Relaxed structures: amorphous Si50La25Zr25 oxide

A learned potential made each cell by melting and quenching, and DFT then relaxed it at 0 K.

A cell of the glass, with its volume free (La8O64Si17Zr9), relaxed in r2SCAN+rVV10:
98
Lattice="11.0535 0 0 0 11.0535 0 0 0 11.0535" pbc="T T T"
O 6.955 0.743 0.207
O 4.744 3.079 0.201
Zr 9.084 4.423 0.228
Si 1.722 5.388 0.198
Si 3.626 1.975 0.317
Si 5.614 10.946 0.463
O 0.944 6.725 0.624
La 5.042 5.158 0.908
O 3.887 7.665 0.925
O 7.421 4.868 1.036
O 9.444 2.359 1.159
O 2.617 4.916 1.449
O 11.048 8.945 1.722
O 0.558 0.792 1.811
O 3.014 1.767 1.865
O 8.977 10.608 1.93
O 8.778 7.887 2.001
O 9.895 5.169 2.085
O 5.562 10.792 2.102
Si 10.541 1.921 2.276
La 2.114 7.864 2.511
Si 9.582 9.217 2.453
Si 2.014 0.64 2.551
O 2.683 10.244 2.598
La 7.523 1.178 2.666
O 0.408 3.236 2.688
O 4.725 3.856 2.891
La 7.89 6.033 3.183
O 5.638 6.371 3.176
Si 10.779 4.613 3.285
O 7.233 3.433 3.479
O 9.73 1.621 3.637
La 2.652 3.684 3.642
O 0.959 5.468 3.815
O 4.209 8.454 3.855
Zr 4.613 10.426 3.934
Si 5.732 3.308 3.994
O 1.891 1.211 4.073
O 9.731 9.242 4.125
O 5.306 1.677 4.277
Si 4.692 6.971 4.331
O 3.243 6.213 4.357
O 9.874 4.183 4.602
O 9.637 6.757 4.805
O 0.986 7.995 4.841
Si 10.445 8.138 5.109
O 6.12 10.014 5.101
O 7.707 1.354 5.456
O 5.41 3.866 5.496
O 3.418 10.534 5.605
Zr 9.733 2.03 5.676
O 7.857 5.462 5.683
O 10.551 0.269 5.846
Zr 1.663 6.22 5.848
O 5.359 7.002 5.824
Si 9.488 5.257 5.892
Zr 1.631 0.43 6.057
O 2.454 4.328 6.068
O 0.667 2.446 6.225
Zr 5.948 1.769 6.365
O 10.925 5.716 6.576
O 10.236 8.565 6.683
La 8.221 10.265 6.66
O 2.969 1.842 6.929
Zr 6.197 5.354 6.938
Si 1.947 3.111 6.998
O 9.28 3.843 6.968
La 4.783 9.26 7.144
O 1.346 10.014 7.444
O 5.902 0.238 7.506
O 2.536 6.974 7.479
O 6.745 3.293 7.59
O 8.709 1.543 7.787
O 6.965 8.681 7.963
Si 11.041 9.317 8.002
Si 8.311 3.093 8.088
O 4.653 5.605 8.249
O 7.525 5.902 8.28
O 1.5 3.62 8.446
O 9.854 10.335 8.391
Si 3.419 6.497 8.747
O 3.995 7.972 9.315
O 0.254 8.338 9.27
Zr 7.628 7.501 9.453
O 8.508 3.395 9.645
O 10.916 1.87 9.755
Si 1.026 2.918 9.84
O 2.732 5.714 9.996
La 9.129 0.545 10.236
O 9.27 6.293 10.434
O 8.789 8.941 10.366
O 2.345 2.26 10.461
O 6.032 7.024 10.613
O 0.598 4.25 10.778
Si 4.809 8.107 10.764
O 5.605 9.507 10.756
O 4.221 0.521 10.971
Zr 10.366 7.887 11.018

A cell of the glass, with its volume free (La8O64Si17Zr9), relaxed in r2SCAN+rVV10:
98
Lattice="11.1469 0 0 0 11.1469 0 0 0 11.1469" pbc="T T T"
Zr 4.442 10.766 0.117
O 9.865 1.816 0.327
O 2.971 9.354 0.316
Si 3.07 6.08 0.389
O 8.842 4.232 0.483
O 3.33 4.524 0.509
O 5.902 9.489 0.516
O 9.344 10.288 0.506
O 6.812 2.74 0.758
Si 10.22 3.361 0.77
Zr 9.644 8.292 0.803
Si 10.367 0.336 0.859
Zr 6.245 7.586 0.884
O 10.552 6.394 0.991
Si 7.43 4.151 1.29
O 6.534 5.467 1.267
O 2.307 6.633 1.708
O 4.277 0.161 2.035
O 8.004 7.971 2.067
O 10.613 3.488 2.293
O 10.771 0.434 2.425
O 5.252 7.534 2.656
La 3.162 8.543 2.717
O 10.535 8.703 2.67
O 7.557 3.805 2.884
La 0.458 5.72 3.019
O 6.375 1.344 3.187
O 3.984 2.515 3.196
Si 4.764 1.087 3.256
O 1.506 3.572 3.743
Si 7.431 2.419 3.771
La 5.894 5.711 3.984
Zr 8.82 8.197 3.957
O 2.055 10.318 3.97
O 8.87 1.868 4.139
Zr 11.07 10.481 4.099
Si 3.056 3.42 4.182
Zr 10.699 2.762 4.33
O 3.712 4.882 4.369
O 1.795 7.25 4.467
O 4.39 0.322 4.626
O 10.182 4.626 4.633
O 9.246 9.903 4.8
O 7.754 6.777 4.9
O 10.396 7.213 4.864
O 0.421 1 5.113
O 6.681 3.11 5.054
Si 3.14 10.585 5.186
O 3.756 9.057 5.28
Si 0.691 7.626 5.589
O 3.001 2.838 5.704
O 4.839 6.721 5.914
O 0.478 9.188 5.986
O 11.081 2.993 6.529
La 9.379 5.673 6.516
Si 4.419 8.157 6.469
O 2.62 0.058 6.554
Si 6.965 2.96 6.64
La 2.904 5.307 6.749
Zr 1.601 1.827 6.79
O 0.759 6.629 6.874
O 5.636 9.115 6.992
O 6.782 1.414 7.134
O 8.385 3.506 7.126
O 5.787 3.963 7.166
O 3.363 7.859 7.688
O 9.237 0.404 7.937
O 8.717 7.775 8.035
La 10.417 9.477 8.047
O 2.126 3.361 8.135
Si 7.706 0.689 8.267
O 0.726 0.966 8.601
Si 5.784 4.818 8.556
O 7.118 5.745 8.607
Si 5.842 9.403 8.56
La 10.159 2.829 8.688
O 4.277 5.31 8.7
O 10.13 5.195 8.753
O 6.984 10.501 8.786
Si 7.689 7.2 9.133
O 1.531 9.718 9.141
O 6.281 8.02 9.263
O 4.456 9.78 9.296
O 7.774 1.789 9.522
O 5.934 3.694 9.734
Zr 2.956 8.347 9.665
Si 1.443 0.086 9.784
La 3.357 3.087 9.978
O 10.659 8.033 10.076
O 2.826 0.757 10.236
Zr 11.101 6.053 10.23
O 2.027 6.458 10.222
O 5.289 1.313 10.369
Si 6.511 2.325 10.396
O 8.115 7.25 10.706
O 0.152 3.914 10.825
O 0.519 0.011 11.095
O 4.306 7.07 11.106

A cell of the glass, with its volume free (La8O64Si17Zr9), relaxed in r2SCAN+rVV10:
98
Lattice="11.019 0 0 0 11.019 0 0 0 11.019" pbc="T T T"
Si 8.532 0.362 0.031
O 4.681 1.701 0.349
Si 6.128 2.396 0.342
O 3.317 6.319 0.259
O 5.031 8.454 0.322
Zr 7.159 8.502 0.312
La 10.756 3.32 0.432
O 0.496 5.853 0.422
O 6.217 6.347 0.434
O 8.923 7.316 0.374
O 9.903 1.082 0.523
O 7.353 1.378 0.458
O 0.94 8.581 0.898
O 8.539 9.986 0.868
Si 2.003 5.678 0.99
O 2.194 4.109 1.17
Zr 2.814 2.189 1.384
O 6.338 3.361 1.643
Zr 4.718 6.939 1.73
O 2.822 0.085 1.787
La 7.984 5.497 1.826
O 0.943 1.988 2.071
Si 1.748 8.174 2.239
La 10.991 10.962 2.211
O 3.344 8.727 2.349
O 2.087 6.576 2.39
O 6.675 7.911 2.394
O 9.732 4.044 2.459
O 5.034 5.183 2.706
O 4.046 2.677 2.903
Si 3.734 10.294 2.888
O 5.294 10.59 2.854
Si 5.359 3.61 2.974
O 1.045 8.865 3.514
O 10.065 1.412 3.826
Si 6.6 7.575 3.996
O 6.282 3.219 4.248
Zr 10.42 3.462 4.212
O 7.306 6.154 4.164
O 4.954 7.397 4.189
O 3.171 10.528 4.385
O 0.645 5.202 4.508
O 9.672 7.874 4.81
La 6.155 0.498 4.895
O 7.195 8.84 4.852
O 9.139 10.503 4.937
O 1.728 3.019 5.019
O 3.376 5.239 5.024
O 0.817 0.161 5.116
Si 10.273 0.65 5.343
Si 1.915 4.611 5.327
O 9.195 4.473 5.358
Si 8.733 8.987 5.407
Zr 1.766 9.242 5.424
Si 4.131 6.651 5.465
O 4.488 1.585 5.823
O 2.912 7.674 5.764
Zr 2.612 1.327 5.87
La 6.932 4.654 6.022
O 10.008 2.11 6.089
La 10.347 6.317 6.341
O 5.21 6.329 6.592
O 5.531 9.697 6.701
O 7.995 6.618 6.813
O 0.353 8.693 6.781
O 1.427 4.944 6.876
O 2.812 10.401 6.871
O 7.496 0.75 7.04
O 8.791 9.114 7.105
O 10.385 0.042 7.174
Si 4.201 9.997 7.603
O 2.095 1.944 7.69
Si 10.335 9.532 7.715
Zr 9.189 1.683 7.921
O 8.196 3.451 8.187
Zr 6.878 10.307 8.323
Si 7.968 6.838 8.399
O 4.888 0.171 8.522
Si 1.851 5.237 8.466
O 3.43 5.204 8.522
O 3.879 8.861 8.715
O 9.502 6.642 8.828
O 7.023 5.565 8.934
O 1.068 6.577 8.908
O 10.789 2.063 9.098
Si 1.392 2.318 9.071
O 7.177 8.119 9.056
O 1.294 3.958 9.33
La 4.769 6.744 9.276
O 10.529 9.21 9.263
O 8.544 0.287 9.383
Si 7.591 4.136 9.538
O 6.274 3.309 10.014
Zr 10.714 7.437 10.341
O 6.474 10.198 10.304
O 2.041 1.709 10.431
La 4.123 10.449 10.643
O 8.63 4.279 10.748

A cell of the glass, with its volume free (La8O64Si17Zr9), relaxed in r2SCAN+rVV10:
98
Lattice="10.8736 0 0 0 10.8736 0 0 0 10.8736" pbc="T T T"
O 6.781 0.501 0.14
Si 10.216 1.111 0.113
O 0.318 2.381 0.184
La 3.992 7.426 0.339
O 1.631 6.42 0.406
Si 3.145 2.419 0.517
O 4.742 2.627 0.725
Zr 0.486 4.419 0.746
O 2.624 0.943 0.926
O 4.454 9.931 0.86
O 2.086 9.097 0.955
O 5.466 5.807 1.098
Zr 0.346 7.931 1.218
O 2.389 3.602 1.353
Si 7.013 6.145 1.364
O 9.292 1.033 1.465
O 9.465 8.896 1.477
Si 2.974 10.341 1.455
La 7.138 2.2 1.645
O 7.913 4.859 1.927
O 10.352 6.11 1.942
O 7.286 7.375 2.412
O 10.185 3.737 2.501
O 3.425 6.826 2.655
Si 9.34 5.111 2.762
O 6.683 10.214 2.832
La 4.058 4.441 3.036
O 3.301 10.244 3.026
O 0.741 0.057 3.146
Zr 8.438 9.435 3.135
O 1.065 8.105 3.25
O 5.379 1.845 3.437
Si 2.232 7.084 3.705
La 10.329 1.707 3.84
O 5.941 5.234 3.797
O 1.74 5.605 4.149
Zr 5.093 10.406 4.104
O 8.824 5.535 4.226
O 7.819 2.452 4.315
Zr 6.944 6.743 4.408
Zr 1.617 9.972 4.569
O 9.055 10.692 4.569
Si 6.304 2.013 4.79
O 5.371 8.259 4.794
O 8.321 8.303 4.843
O 2.758 7.927 5.039
O 3.333 3.74 5.251
O 3.514 10.381 5.414
O 6.164 0.544 5.47
O 10.683 3.619 5.502
O 1.209 1.043 5.725
O 5.796 3.217 5.761
O 0.187 9.301 5.822
Zr 1.413 4.668 5.92
Si 4.183 7.875 5.883
La 8.429 3.957 6.174
O 7.166 5.983 6.295
O 4.232 6.288 6.348
Zr 9.181 9.492 6.364
Si 4.272 3.405 6.577
O 9.798 1.069 7
Si 0.535 1.291 7.149
O 4.218 1.97 7.328
O 0.828 6.036 7.255
O 4.334 8.594 7.277
O 2.705 4.024 7.499
O 8.235 7.908 7.749
La 3.521 10.63 7.676
O 5.019 4.405 7.791
Si 7.385 6.57 7.781
O 7.703 2.384 7.857
Si 4.567 5.996 7.942
O 7.875 10.546 7.89
O 0.7 2.686 7.966
Si 8.586 1.08 8.168
O 1.209 0.291 8.267
O 10.168 9.484 8.31
O 8.203 5.298 8.468
O 5.938 6.675 8.507
Si 1.908 3.422 8.778
O 3.406 6.387 9.009
Zr 1.225 6.72 9.107
O 1.828 8.811 9.056
Si 0.605 9.882 9.125
La 5.669 2.441 9.232
O 4.859 0.206 9.445
O 1.297 4.62 9.628
O 9.215 1.184 9.663
O 2.915 2.57 9.744
La 8.489 8.963 9.969
Si 8.248 4.926 10.085
O 10.555 7.622 10.126
O 6.164 8.818 10.366
O 7.257 3.71 10.464
O 9.752 4.653 10.492
Si 5.624 10.309 10.641
O 0.113 10.525 10.582
O 7.761 6.382 10.771
